Relaxed structures from a DFT study of an adlayer of atomic O on Si-terminated C49-TiSi2(021) (axes a < c < b)

They can include metastable forms and reference structures, such as a clean host or a free molecule. Learned potentials proposed many of the starting structures, and made any amorphous part.

A slab (OSi60Ti30), relaxed in rev-vdW-DF2 with the first 50 atoms held:
91
Lattice="11.7086 0 0 -1.6479 11.592 0 0 0 25" pbc="T T F"
Si 1.822 2.099 6
Si 10.859 4.418 6
Si 8.188 6.736 6
Si 5.517 9.055 6
Si 2.845 11.373 6
Si 8.806 2.053 6.371
Si 6.135 4.371 6.371
Si 3.464 6.689 6.371
Si 0.793 9.008 6.371
Si 9.83 11.326 6.371
Ti 7.108 0.096 7.026
Ti 4.437 2.414 7.026
Ti 1.766 4.732 7.026
Ti -0.906 7.051 7.026
Ti 8.132 9.369 7.026
Ti 11.299 2.226 7.299
Ti 8.627 4.544 7.299
Ti 5.956 6.863 7.299
Ti 3.285 9.181 7.299
Ti 0.614 11.499 7.299
Si 9.6 0.269 7.954
Si 6.929 2.587 7.954
Si 4.258 4.906 7.954
Si 1.586 7.224 7.954
Si -1.085 9.543 7.954
Si 4.876 0.222 8.325
Si 2.205 2.541 8.325
Si -0.466 4.859 8.325
Si 8.571 7.177 8.325
Si 5.9 9.496 8.325
Si 0.732 0.844 9.162
Si 9.77 3.162 9.162
Si 7.098 5.481 9.162
Si 4.427 7.799 9.162
Si 1.756 10.117 9.162
Si 7.717 0.797 9.533
Si 5.045 3.115 9.533
Si 2.374 5.434 9.533
Si -0.297 7.752 9.533
Si 8.74 10.07 9.533
Ti 3.347 1.158 10.188
Ti 0.676 3.477 10.188
Ti 9.713 5.795 10.188
Ti 7.042 8.114 10.188
Ti 4.371 10.432 10.188
Ti 10.209 0.97 10.46
Ti 7.538 3.289 10.46
Ti 4.866 5.607 10.46
Ti 2.195 7.926 10.46
Ti -0.476 10.244 10.46
Si 5.839 1.335 11.139
Si 3.171 3.651 11.139
Si 0.51 5.97 11.127
Si 9.542 8.296 11.145
Si 6.862 10.619 11.127
Si 1.148 1.315 11.514
Si 10.19 3.636 11.506
Si 7.482 5.922 11.489
Si 4.837 8.282 11.506
Si 2.164 10.595 11.514
Si 8.717 1.943 12.321
Si 6.029 4.248 12.332
Si 3.368 6.586 12.321
Si 0.684 8.913 12.346
Si 9.751 11.205 12.346
Si 10.314 6.44 12.739
Si 7.595 8.8 12.739
Si 3.924 1.823 12.826
Si 1.254 4.147 12.808
Si 4.952 11.099 12.808
Ti 11.254 2.178 13.319
Ti 8.597 4.479 13.331
Ti 5.896 6.824 13.331
Ti 3.244 9.13 13.319
Ti 0.559 11.436 13.354
Ti 6.469 2.047 13.615
Ti 3.788 4.374 13.615
Ti 1.125 6.684 13.608
Ti 7.483 11.328 13.608
Ti 10.093 8.931 13.794
Si 8.354 6.927 14.295
Si 4.81 0.12 14.372
Si 2.113 2.46 14.372
Si -0.553 4.775 14.366
Si 5.828 9.398 14.366
Si 8.902 2.143 14.639
Si 3.54 6.797 14.639
Si 6.213 4.461 14.652
Si 0.888 9.1 14.66
Si 9.908 11.433 14.66
O 9.262 7.974 15.211

A slab (OSi60Ti30), relaxed in rev-vdW-DF2 with the first 50 atoms held:
91
Lattice="11.7086 0 0 -1.6479 11.592 0 0 0 25" pbc="T T F"
Si 1.822 2.099 6
Si 10.859 4.418 6
Si 8.188 6.736 6
Si 5.517 9.055 6
Si 2.845 11.373 6
Si 8.806 2.053 6.371
Si 6.135 4.371 6.371
Si 3.464 6.689 6.371
Si 0.793 9.008 6.371
Si 9.83 11.326 6.371
Ti 7.108 0.096 7.026
Ti 4.437 2.414 7.026
Ti 1.766 4.732 7.026
Ti -0.906 7.051 7.026
Ti 8.132 9.369 7.026
Ti 11.299 2.226 7.299
Ti 8.627 4.544 7.299
Ti 5.956 6.863 7.299
Ti 3.285 9.181 7.299
Ti 0.614 11.499 7.299
Si 9.6 0.269 7.954
Si 6.929 2.587 7.954
Si 4.258 4.906 7.954
Si 1.586 7.224 7.954
Si -1.085 9.543 7.954
Si 4.876 0.222 8.325
Si 2.205 2.541 8.325
Si -0.466 4.859 8.325
Si 8.571 7.177 8.325
Si 5.9 9.496 8.325
Si 0.732 0.844 9.162
Si 9.77 3.162 9.162
Si 7.098 5.481 9.162
Si 4.427 7.799 9.162
Si 1.756 10.117 9.162
Si 7.717 0.797 9.533
Si 5.045 3.115 9.533
Si 2.374 5.434 9.533
Si -0.297 7.752 9.533
Si 8.74 10.07 9.533
Ti 3.347 1.158 10.188
Ti 0.676 3.477 10.188
Ti 9.713 5.795 10.188
Ti 7.042 8.114 10.188
Ti 4.371 10.432 10.188
Ti 10.209 0.97 10.46
Ti 7.538 3.289 10.46
Ti 4.866 5.607 10.46
Ti 2.195 7.926 10.46
Ti -0.476 10.244 10.46
Si 5.847 1.34 11.134
Si 3.167 3.657 11.14
Si 0.501 5.976 11.147
Si 9.541 8.291 11.146
Si 6.87 10.606 11.14
Si 1.137 1.314 11.509
Si 10.186 3.628 11.511
Si 7.501 5.957 11.51
Si 4.836 8.266 11.509
Si 2.179 10.606 11.521
Si 8.718 1.927 12.323
Si 6.023 4.266 12.323
Si 3.329 6.59 12.342
Si 0.727 8.933 12.329
Si 9.751 11.178 12.343
Si 3.93 1.841 12.815
Si 1.237 4.155 12.824
Si 10.246 6.407 12.752
Si 7.633 8.765 12.823
Si 4.964 11.105 12.817
Ti 11.257 2.157 13.332
Ti 8.556 4.461 13.31
Ti 5.893 6.811 13.333
Ti 3.268 9.124 13.343
Ti 0.559 11.476 13.342
Ti 6.473 2.063 13.611
Ti 3.769 4.388 13.626
Ti 7.508 11.305 13.627
Ti 0.987 6.759 13.681
Ti 10.251 8.882 13.683
Si -0.602 4.717 14.343
Si 8.45 7.023 14.342
Si 4.83 0.171 14.38
Si 2.12 2.453 14.362
Si 5.826 9.399 14.361
Si 8.902 2.132 14.639
Si 6.2 4.478 14.639
Si 3.474 6.816 14.658
Si 1.068 9.324 14.744
Si 9.955 11.355 14.659
O -0.036 8.056 15.001

A slab (O3Si60Ti30), relaxed in rev-vdW-DF2 with the first 50 atoms held:
93
Lattice="11.7086 0 0 -1.6479 11.592 0 0 0 25" pbc="T T F"
Si 1.822 2.099 6
Si 10.859 4.418 6
Si 8.188 6.736 6
Si 5.517 9.055 6
Si 2.845 11.373 6
Si 8.806 2.053 6.371
Si 6.135 4.371 6.371
Si 3.464 6.689 6.371
Si 0.793 9.008 6.371
Si 9.83 11.326 6.371
Ti 7.108 0.096 7.026
Ti 4.437 2.414 7.026
Ti 1.766 4.732 7.026
Ti -0.906 7.051 7.026
Ti 8.132 9.369 7.026
Ti 11.299 2.226 7.299
Ti 8.627 4.544 7.299
Ti 5.956 6.863 7.299
Ti 3.285 9.181 7.299
Ti 0.614 11.499 7.299
Si 9.6 0.269 7.954
Si 6.929 2.587 7.954
Si 4.258 4.906 7.954
Si 1.586 7.224 7.954
Si -1.085 9.543 7.954
Si 4.876 0.222 8.325
Si 2.205 2.541 8.325
Si -0.466 4.859 8.325
Si 8.571 7.177 8.325
Si 5.9 9.496 8.325
Si 0.732 0.844 9.162
Si 9.77 3.162 9.162
Si 7.098 5.481 9.162
Si 4.427 7.799 9.162
Si 1.756 10.117 9.162
Si 7.717 0.797 9.533
Si 5.045 3.115 9.533
Si 2.374 5.434 9.533
Si -0.297 7.752 9.533
Si 8.74 10.07 9.533
Ti 3.347 1.158 10.188
Ti 0.676 3.477 10.188
Ti 9.713 5.795 10.188
Ti 7.042 8.114 10.188
Ti 4.371 10.432 10.188
Ti 10.209 0.97 10.46
Ti 7.538 3.289 10.46
Ti 4.866 5.607 10.46
Ti 2.195 7.926 10.46
Ti -0.476 10.244 10.46
Si 5.837 1.345 11.142
Si 3.164 3.658 11.133
Si 0.505 5.965 11.133
Si 9.548 8.286 11.142
Si 6.872 10.617 11.133
Si 1.132 1.316 11.505
Si 10.181 3.625 11.505
Si 7.49 5.909 11.483
Si 4.811 8.241 11.473
Si 2.125 10.566 11.483
Si 3.357 6.566 12.323
Si 8.712 1.933 12.36
Si 6.048 4.228 12.352
Si 0.663 8.901 12.352
Si 9.725 11.216 12.36
Si 3.901 1.842 12.747
Si 10.312 6.44 12.746
Si 7.616 8.775 12.675
Si 4.945 11.093 12.675
Si 1.257 4.147 12.82
Ti 11.253 2.173 13.321
Ti 8.599 4.474 13.336
Ti 5.921 6.822 13.302
Ti 3.25 9.141 13.302
Ti 0.548 11.462 13.336
Ti 3.8 4.382 13.614
Ti 1.133 6.697 13.614
Ti 6.401 1.976 13.789
Ti 10.093 8.934 13.789
Ti 7.421 11.249 13.78
Si 8.327 6.929 14.322
Si 5.657 9.216 14.336
Si 3.017 11.538 14.321
Si 2.145 2.452 14.38
Si -0.546 4.787 14.38
Si 8.913 2.156 14.673
Si 6.23 4.473 14.676
Si 3.558 6.798 14.651
Si 0.88 9.116 14.676
Si 9.918 11.447 14.673
O 5.585 1.008 15.205
O 9.249 7.989 15.205
O 6.588 10.288 15.19

A slab (O3Si60Ti30), relaxed in rev-vdW-DF2 with the first 50 atoms held:
93
Lattice="11.7086 0 0 -1.6479 11.592 0 0 0 25" pbc="T T F"
Si 1.822 2.099 6
Si 10.859 4.418 6
Si 8.188 6.736 6
Si 5.517 9.055 6
Si 2.845 11.373 6
Si 8.806 2.053 6.371
Si 6.135 4.371 6.371
Si 3.464 6.689 6.371
Si 0.793 9.008 6.371
Si 9.83 11.326 6.371
Ti 7.108 0.096 7.026
Ti 4.437 2.414 7.026
Ti 1.766 4.732 7.026
Ti -0.906 7.051 7.026
Ti 8.132 9.369 7.026
Ti 11.299 2.226 7.299
Ti 8.627 4.544 7.299
Ti 5.956 6.863 7.299
Ti 3.285 9.181 7.299
Ti 0.614 11.499 7.299
Si 9.6 0.269 7.954
Si 6.929 2.587 7.954
Si 4.258 4.906 7.954
Si 1.586 7.224 7.954
Si -1.085 9.543 7.954
Si 4.876 0.222 8.325
Si 2.205 2.541 8.325
Si -0.466 4.859 8.325
Si 8.571 7.177 8.325
Si 5.9 9.496 8.325
Si 0.732 0.844 9.162
Si 9.77 3.162 9.162
Si 7.098 5.481 9.162
Si 4.427 7.799 9.162
Si 1.756 10.117 9.162
Si 7.717 0.797 9.533
Si 5.045 3.115 9.533
Si 2.374 5.434 9.533
Si -0.297 7.752 9.533
Si 8.74 10.07 9.533
Ti 3.347 1.158 10.188
Ti 0.676 3.477 10.188
Ti 9.713 5.795 10.188
Ti 7.042 8.114 10.188
Ti 4.371 10.432 10.188
Ti 10.209 0.97 10.46
Ti 7.538 3.289 10.46
Ti 4.866 5.607 10.46
Ti 2.195 7.926 10.46
Ti -0.476 10.244 10.46
Si 3.185 3.646 11.129
Si 9.535 8.287 11.137
Si 6.862 10.622 11.145
Si 5.854 1.336 11.162
Si 0.487 5.977 11.189
Si 1.166 1.282 11.474
Si 10.168 3.638 11.492
Si 7.484 5.98 11.483
Si 4.829 8.269 11.511
Si 2.159 10.576 11.51
Si 8.737 1.984 12.349
Si 6.048 4.232 12.315
Si 3.346 6.585 12.348
Si 0.701 8.871 12.345
Si 9.703 11.209 12.331
Si 1.329 4.126 12.707
Si 3.954 1.813 12.835
Si 10.245 6.451 12.781
Si 7.608 8.811 12.791
Si 4.925 11.063 12.788
Ti 11.369 2.147 13.268
Ti 8.513 4.571 13.292
Ti 5.922 6.807 13.323
Ti 3.218 9.106 13.345
Ti 0.57 11.454 13.321
Ti 3.821 4.366 13.612
Ti 10.141 9.022 13.62
Ti 6.61 1.963 13.736
Ti 7.402 11.375 13.661
Ti 1.047 6.598 13.828
Si 2.129 2.469 14.344
Si 4.789 0.095 14.37
Si 8.437 7.162 14.358
Si 5.805 9.379 14.361
Si 10.978 4.4 14.463
Si 6.217 4.423 14.628
Si 9.889 11.444 14.645
Si 9.333 2.38 14.709
Si 3.553 6.782 14.666
Si 0.859 9.103 14.659
O 8.111 1.336 15.105
O 0.155 5.573 15.191
O 9.433 4.018 15.266

A slab (O3Si60Ti30), relaxed in rev-vdW-DF2 with the first 50 atoms held:
93
Lattice="11.7086 0 0 -1.6479 11.592 0 0 0 25" pbc="T T F"
Si 1.822 2.099 6
Si 10.859 4.418 6
Si 8.188 6.736 6
Si 5.517 9.055 6
Si 2.845 11.373 6
Si 8.806 2.053 6.371
Si 6.135 4.371 6.371
Si 3.464 6.689 6.371
Si 0.793 9.008 6.371
Si 9.83 11.326 6.371
Ti 7.108 0.096 7.026
Ti 4.437 2.414 7.026
Ti 1.766 4.732 7.026
Ti -0.906 7.051 7.026
Ti 8.132 9.369 7.026
Ti 11.299 2.226 7.299
Ti 8.627 4.544 7.299
Ti 5.956 6.863 7.299
Ti 3.285 9.181 7.299
Ti 0.614 11.499 7.299
Si 9.6 0.269 7.954
Si 6.929 2.587 7.954
Si 4.258 4.906 7.954
Si 1.586 7.224 7.954
Si -1.085 9.543 7.954
Si 4.876 0.222 8.325
Si 2.205 2.541 8.325
Si -0.466 4.859 8.325
Si 8.571 7.177 8.325
Si 5.9 9.496 8.325
Si 0.732 0.844 9.162
Si 9.77 3.162 9.162
Si 7.098 5.481 9.162
Si 4.427 7.799 9.162
Si 1.756 10.117 9.162
Si 7.717 0.797 9.533
Si 5.045 3.115 9.533
Si 2.374 5.434 9.533
Si -0.297 7.752 9.533
Si 8.74 10.07 9.533
Ti 3.347 1.158 10.188
Ti 0.676 3.477 10.188
Ti 9.713 5.795 10.188
Ti 7.042 8.114 10.188
Ti 4.371 10.432 10.188
Ti 10.209 0.97 10.46
Ti 7.538 3.289 10.46
Ti 4.866 5.607 10.46
Ti 2.195 7.926 10.46
Ti -0.476 10.244 10.46
Si 5.851 1.334 11.14
Si 3.169 3.662 11.14
Si 0.502 5.976 11.12
Si 9.537 8.29 11.148
Si 6.869 10.611 11.12
Si 1.111 1.283 11.483
Si 10.174 3.637 11.496
Si 7.475 5.914 11.491
Si 4.84 8.266 11.496
Si 2.138 10.554 11.483
Si 8.691 1.95 12.335
Si 3.379 6.561 12.335
Si 6.027 4.247 12.383
Si 0.673 8.892 12.35
Si 9.732 11.192 12.35
Si 3.92 1.819 12.688
Si 1.231 4.163 12.732
Si 10.315 6.438 12.745
Si 7.593 8.8 12.745
Si 4.972 11.078 12.732
Ti 11.243 2.199 13.297
Ti 8.6 4.474 13.331
Ti 5.891 6.826 13.331
Ti 3.267 9.122 13.297
Ti 0.566 11.445 13.343
Ti 1.131 6.688 13.601
Ti 7.485 11.334 13.601
Ti 6.41 1.969 13.787
Ti 3.718 4.305 13.788
Ti 10.098 8.936 13.797
Si 1.976 2.286 14.315
Si 8.36 6.934 14.3
Si 3.008 11.552 14.315
Si -0.527 4.764 14.373
Si 5.814 9.422 14.373
Si 8.908 2.156 14.655
Si 6.227 4.477 14.7
Si 3.552 6.804 14.655
Si 0.902 9.093 14.672
Si 9.899 11.446 14.672
O 5.573 1.02 15.205
O 2.896 3.343 15.205
O 9.27 7.983 15.217

A slab (O3Si60Ti30), relaxed in rev-vdW-DF2 with the first 50 atoms held:
93
Lattice="11.7086 0 0 -1.6479 11.592 0 0 0 25" pbc="T T F"
Si 1.822 2.099 6
Si 10.859 4.418 6
Si 8.188 6.736 6
Si 5.517 9.055 6
Si 2.845 11.373 6
Si 8.806 2.053 6.371
Si 6.135 4.371 6.371
Si 3.464 6.689 6.371
Si 0.793 9.008 6.371
Si 9.83 11.326 6.371
Ti 7.108 0.096 7.026
Ti 4.437 2.414 7.026
Ti 1.766 4.732 7.026
Ti -0.906 7.051 7.026
Ti 8.132 9.369 7.026
Ti 11.299 2.226 7.299
Ti 8.627 4.544 7.299
Ti 5.956 6.863 7.299
Ti 3.285 9.181 7.299
Ti 0.614 11.499 7.299
Si 9.6 0.269 7.954
Si 6.929 2.587 7.954
Si 4.258 4.906 7.954
Si 1.586 7.224 7.954
Si -1.085 9.543 7.954
Si 4.876 0.222 8.325
Si 2.205 2.541 8.325
Si -0.466 4.859 8.325
Si 8.571 7.177 8.325
Si 5.9 9.496 8.325
Si 0.732 0.844 9.162
Si 9.77 3.162 9.162
Si 7.098 5.481 9.162
Si 4.427 7.799 9.162
Si 1.756 10.117 9.162
Si 7.717 0.797 9.533
Si 5.045 3.115 9.533
Si 2.374 5.434 9.533
Si -0.297 7.752 9.533
Si 8.74 10.07 9.533
Ti 3.347 1.158 10.188
Ti 0.676 3.477 10.188
Ti 9.713 5.795 10.188
Ti 7.042 8.114 10.188
Ti 4.371 10.432 10.188
Ti 10.209 0.97 10.46
Ti 7.538 3.289 10.46
Ti 4.866 5.607 10.46
Ti 2.195 7.926 10.46
Ti -0.476 10.244 10.46
Si 5.838 1.34 11.147
Si 3.165 3.664 11.137
Si 0.511 5.967 11.137
Si 9.542 8.287 11.146
Si 6.873 10.617 11.116
Si 1.139 1.302 11.501
Si 10.166 3.63 11.501
Si 7.475 5.903 11.488
Si 4.849 8.284 11.503
Si 2.121 10.55 11.488
Si 8.677 1.95 12.336
Si 3.395 6.61 12.317
Si 9.746 11.184 12.337
Si 5.999 4.24 12.371
Si 0.682 8.855 12.371
Si 1.209 4.091 12.749
Si 7.61 8.805 12.743
Si 4.975 11.092 12.74
Si 3.881 1.849 12.754
Si 10.322 6.423 12.753
Ti 11.232 2.149 13.278
Ti 8.578 4.474 13.349
Ti 5.928 6.825 13.316
Ti 3.253 9.148 13.316
Ti 0.55 11.44 13.348
Ti 7.499 11.339 13.597
Ti 3.653 4.454 13.683
Ti 1.224 6.563 13.682
Ti 6.383 1.998 13.801
Ti 10.116 8.918 13.802
Si 2.076 2.411 14.349
Si -0.577 4.714 14.348
Si 8.365 6.94 14.296
Si 3.021 11.575 14.296
Si 5.855 9.448 14.376
Si 8.898 2.157 14.653
Si 6.134 4.511 14.687
Si 3.752 7.02 14.742
Si 0.932 9.027 14.687
Si 9.92 11.432 14.653
O 2.648 5.748 14.998
O 5.563 1.036 15.22
O 9.283 7.971 15.223

A slab (O5Si60Ti30), relaxed in rev-vdW-DF2 with the first 50 atoms held:
95
Lattice="11.7086 0 0 -1.6479 11.592 0 0 0 25" pbc="T T F"
Si 1.822 2.099 6
Si 10.859 4.418 6
Si 8.188 6.736 6
Si 5.517 9.055 6
Si 2.845 11.373 6
Si 8.806 2.053 6.371
Si 6.135 4.371 6.371
Si 3.464 6.689 6.371
Si 0.793 9.008 6.371
Si 9.83 11.326 6.371
Ti 7.108 0.096 7.026
Ti 4.437 2.414 7.026
Ti 1.766 4.732 7.026
Ti -0.906 7.051 7.026
Ti 8.132 9.369 7.026
Ti 11.299 2.226 7.299
Ti 8.627 4.544 7.299
Ti 5.956 6.863 7.299
Ti 3.285 9.181 7.299
Ti 0.614 11.499 7.299
Si 9.6 0.269 7.954
Si 6.929 2.587 7.954
Si 4.258 4.906 7.954
Si 1.586 7.224 7.954
Si -1.085 9.543 7.954
Si 4.876 0.222 8.325
Si 2.205 2.541 8.325
Si -0.466 4.859 8.325
Si 8.571 7.177 8.325
Si 5.9 9.496 8.325
Si 0.732 0.844 9.162
Si 9.77 3.162 9.162
Si 7.098 5.481 9.162
Si 4.427 7.799 9.162
Si 1.756 10.117 9.162
Si 7.717 0.797 9.533
Si 5.045 3.115 9.533
Si 2.374 5.434 9.533
Si -0.297 7.752 9.533
Si 8.74 10.07 9.533
Ti 3.347 1.158 10.188
Ti 0.676 3.477 10.188
Ti 9.713 5.795 10.188
Ti 7.042 8.114 10.188
Ti 4.371 10.432 10.188
Ti 10.209 0.97 10.46
Ti 7.538 3.289 10.46
Ti 4.866 5.607 10.46
Ti 2.195 7.926 10.46
Ti -0.476 10.244 10.46
Si 5.845 1.338 11.138
Si 3.173 3.656 11.138
Si 0.502 5.975 11.138
Si 9.539 8.293 11.138
Si 6.868 10.611 11.138
Si 1.11 1.278 11.478
Si 10.147 3.597 11.478
Si 7.476 5.915 11.478
Si 4.804 8.234 11.478
Si 2.133 10.552 11.478
Si 8.695 1.924 12.37
Si 6.024 4.243 12.37
Si 3.353 6.561 12.37
Si 0.682 8.88 12.37
Si 9.719 11.198 12.37
Si 3.922 1.82 12.682
Si 1.25 4.139 12.682
Si 10.288 6.457 12.682
Si 7.616 8.775 12.682
Si 4.945 11.094 12.682
Ti 11.262 2.184 13.309
Ti 8.591 4.502 13.309
Ti 5.92 6.821 13.309
Ti 3.248 9.139 13.309
Ti 0.577 11.457 13.309
Ti 6.403 1.981 13.78
Ti 3.732 4.3 13.78
Ti 1.06 6.618 13.78
Ti 10.098 8.937 13.78
Ti 7.426 11.255 13.78
Si 1.969 2.269 14.357
Si 11.007 4.587 14.357
Si 8.335 6.906 14.357
Si 5.664 9.224 14.357
Si 2.993 11.543 14.357
Si 8.909 2.171 14.694
Si 6.238 4.489 14.694
Si 3.567 6.808 14.694
Si 0.896 9.126 14.694
Si 9.933 11.445 14.694
O 5.574 1.028 15.202
O 2.906 3.344 15.202
O 0.232 5.665 15.202
O 9.27 7.982 15.202
O 6.598 10.302 15.202

A slab (O5Si60Ti30), relaxed in rev-vdW-DF2 with the first 50 atoms held:
95
Lattice="11.7086 0 0 -1.6479 11.592 0 0 0 25" pbc="T T F"
Si 1.822 2.099 6
Si 10.859 4.418 6
Si 8.188 6.736 6
Si 5.517 9.055 6
Si 2.845 11.373 6
Si 8.806 2.053 6.371
Si 6.135 4.371 6.371
Si 3.464 6.689 6.371
Si 0.793 9.008 6.371
Si 9.83 11.326 6.371
Ti 7.108 0.096 7.026
Ti 4.437 2.414 7.026
Ti 1.766 4.732 7.026
Ti -0.906 7.051 7.026
Ti 8.132 9.369 7.026
Ti 11.299 2.226 7.299
Ti 8.627 4.544 7.299
Ti 5.956 6.863 7.299
Ti 3.285 9.181 7.299
Ti 0.614 11.499 7.299
Si 9.6 0.269 7.954
Si 6.929 2.587 7.954
Si 4.258 4.906 7.954
Si 1.586 7.224 7.954
Si -1.085 9.543 7.954
Si 4.876 0.222 8.325
Si 2.205 2.541 8.325
Si -0.466 4.859 8.325
Si 8.571 7.177 8.325
Si 5.9 9.496 8.325
Si 0.732 0.844 9.162
Si 9.77 3.162 9.162
Si 7.098 5.481 9.162
Si 4.427 7.799 9.162
Si 1.756 10.117 9.162
Si 7.717 0.797 9.533
Si 5.045 3.115 9.533
Si 2.374 5.434 9.533
Si -0.297 7.752 9.533
Si 8.74 10.07 9.533
Ti 3.347 1.158 10.188
Ti 0.676 3.477 10.188
Ti 9.713 5.795 10.188
Ti 7.042 8.114 10.188
Ti 4.371 10.432 10.188
Ti 10.209 0.97 10.46
Ti 7.538 3.289 10.46
Ti 4.866 5.607 10.46
Ti 2.195 7.926 10.46
Ti -0.476 10.244 10.46
Si 3.169 3.657 11.147
Si 0.521 5.955 11.139
Si 9.556 8.287 11.14
Si 6.859 10.633 11.116
Si 5.832 1.344 11.158
Si 1.132 1.306 11.509
Si 10.137 3.631 11.514
Si 7.486 5.893 11.471
Si 4.817 8.281 11.47
Si 2.137 10.518 11.494
Si 9.732 11.191 12.338
Si 8.615 1.968 12.353
Si 6.018 4.279 12.416
Si 3.413 6.568 12.364
Si 0.707 8.816 12.374
Si 3.829 1.786 12.726
Si 7.63 8.85 12.719
Si 1.198 4.058 12.764
Si 10.341 6.399 12.762
Si 4.94 11.1 12.752
Ti 5.975 6.919 13.199
Ti 11.186 2.152 13.283
Ti 0.536 11.384 13.327
Ti 8.505 4.518 13.434
Ti 3.321 9.062 13.382
Ti 7.483 11.369 13.607
Ti 3.698 4.282 13.745
Ti 1.227 6.515 13.688
Ti 6.231 2.045 13.824
Ti 10.144 8.942 13.8
Si 8.43 6.995 14.21
Si 2.01 2.338 14.342
Si 5.839 9.488 14.344
Si 2.975 11.517 14.302
Si -0.565 4.678 14.363
Si 8.787 2.169 14.672
Si 0.949 8.99 14.69
Si 9.916 11.449 14.655
Si 3.846 7.054 14.946
Si 6.363 4.829 14.957
O 2.795 5.747 14.998
O 5.161 3.688 15.058
O 5.45 0.993 15.239
O 5.438 6.324 15.162
O 9.276 8.013 15.214

A slab (O5Si60Ti30), relaxed in rev-vdW-DF2 with the first 50 atoms held:
95
Lattice="11.7086 0 0 -1.6479 11.592 0 0 0 25" pbc="T T F"
Si 1.822 2.099 6
Si 10.859 4.418 6
Si 8.188 6.736 6
Si 5.517 9.055 6
Si 2.845 11.373 6
Si 8.806 2.053 6.371
Si 6.135 4.371 6.371
Si 3.464 6.689 6.371
Si 0.793 9.008 6.371
Si 9.83 11.326 6.371
Ti 7.108 0.096 7.026
Ti 4.437 2.414 7.026
Ti 1.766 4.732 7.026
Ti -0.906 7.051 7.026
Ti 8.132 9.369 7.026
Ti 11.299 2.226 7.299
Ti 8.627 4.544 7.299
Ti 5.956 6.863 7.299
Ti 3.285 9.181 7.299
Ti 0.614 11.499 7.299
Si 9.6 0.269 7.954
Si 6.929 2.587 7.954
Si 4.258 4.906 7.954
Si 1.586 7.224 7.954
Si -1.085 9.543 7.954
Si 4.876 0.222 8.325
Si 2.205 2.541 8.325
Si -0.466 4.859 8.325
Si 8.571 7.177 8.325
Si 5.9 9.496 8.325
Si 0.732 0.844 9.162
Si 9.77 3.162 9.162
Si 7.098 5.481 9.162
Si 4.427 7.799 9.162
Si 1.756 10.117 9.162
Si 7.717 0.797 9.533
Si 5.045 3.115 9.533
Si 2.374 5.434 9.533
Si -0.297 7.752 9.533
Si 8.74 10.07 9.533
Ti 3.347 1.158 10.188
Ti 0.676 3.477 10.188
Ti 9.713 5.795 10.188
Ti 7.042 8.114 10.188
Ti 4.371 10.432 10.188
Ti 10.209 0.97 10.46
Ti 7.538 3.289 10.46
Ti 4.866 5.607 10.46
Ti 2.195 7.926 10.46
Ti -0.476 10.244 10.46
Si 3.185 3.652 11.135
Si 6.854 10.625 11.127
Si 5.836 1.345 11.171
Si 0.499 5.977 11.175
Si 9.539 8.285 11.178
Si 1.148 1.289 11.501
Si 10.164 3.579 11.463
Si 7.503 5.93 11.477
Si 4.797 8.29 11.482
Si 2.142 10.556 11.505
Si 8.645 1.933 12.324
Si 3.364 6.579 12.338
Si 9.75 11.17 12.342
Si 6.033 4.299 12.365
Si 0.695 8.827 12.382
Si 1.27 4.065 12.707
Si 10.253 6.426 12.729
Si 7.611 8.861 12.701
Si 3.884 1.812 12.799
Si 4.938 11.13 12.847
Ti 5.919 6.919 13.247
Ti 11.241 2.138 13.29
Ti 8.634 4.457 13.28
Ti 3.237 9.144 13.345
Ti 0.565 11.409 13.331
Ti 7.502 11.361 13.609
Ti 3.718 4.368 13.701
Ti 6.328 2.208 13.769
Ti 10.105 8.91 13.822
Ti 1.219 6.468 13.875
Si 2.055 2.377 14.347
Si -0.638 4.53 14.264
Si 4.755 0.135 14.367
Si 5.898 9.442 14.368
Si 8.157 6.857 14.479
Si 8.838 2.143 14.641
Si 6.354 4.976 14.744
Si 3.829 6.991 14.716
Si 0.917 9.026 14.691
Si 9.939 11.409 14.663
O 5.54 3.604 15.148
O 2.874 5.657 15.08
O 0.19 5.551 15.238
O 9.219 7.882 15.184
O 7.966 5.286 15.295
